Relaxed structures from a DFT study of gaseous LuOF; name: fluorooxolutetium

They can include metastable forms and fragments. An ion may have rearranged or come apart. Learned potentials proposed many of the starting structures.

The neutral form of LuOF (1 F, 1 Lu and 1 O atoms, singlet), relaxed in ωB97X-D3(BJ):
3
pbc="F F F"
Lu -0.453 0.338 -0.375
O -0.687 -1.434 -0.173
F 1.14 1.095 0.548

The cation of LuOF (1 F, 1 Lu and 1 O atoms, charge +1, doublet), relaxed in ωB97X-D3(BJ):
3
pbc="F F F"
Lu -0.52 0.48 -0.243
O -0.631 -1.492 -0.189
F 1.151 1.012 0.432

The anion of LuOF (1 F, 1 Lu and 1 O atoms, charge -1, doublet), relaxed in ωB97X-D3(BJ):
3
pbc="F F F"
Lu -0.487 0.302 -0.382
O -0.653 -1.515 -0.089
F 1.14 1.213 0.471
